Relaxed point defects in GeSi2N4 (I-42d)

Each is one defect in a periodic cell, named by the atoms that it adds and removes. Nearby atoms may have rearranged, and its site needn't be the most stable one. Unless it was free, the lattice is the bulk crystal's, which may come from another functional.

One interstitial H atom (Ge4HN16Si8, net moment 1 μB), relaxed in r2SCAN with the lattice free:
29
Lattice="-6.5462 -0.0198 -0.0017 -0.0198 -6.6328 -0.0495 0.0017 0.0498 6.7055" pbc="T T T"
N -4.83 -6.467 0.461
N -1.719 -0.326 0.478
Si -5.798 -5.055 0.747
Si -0.709 -1.675 0.772
N -1.721 -3.08 1.026
N -4.746 -3.646 1.055
Ge -3.247 -0.12 1.606
H -3.689 -4.477 2.09
N -0.24 -5.12 2.201
N -6.281 -1.539 2.224
Si -1.544 -3.989 2.508
Si -4.914 -2.582 2.496
N -3.483 -1.659 2.71
N -3.039 -4.796 2.826
Ge -6.52 -0.019 3.301
N -5.091 -3.576 3.927
N -1.413 -3.002 3.934
Si -2.49 -1.653 4.141
Si -4.057 -4.93 4.227
N -5.023 -6.394 4.331
N -1.513 -0.194 4.35
Ge -6.531 -3.309 5.022
N -3.024 -4.813 5.614
N -3.492 -1.803 5.572
Si -1.623 -5.853 5.775
Si -4.892 -0.778 5.806
N -0.244 -4.813 6.037
N -6.251 -1.825 6.067
Ge -3.231 -3.285 6.657
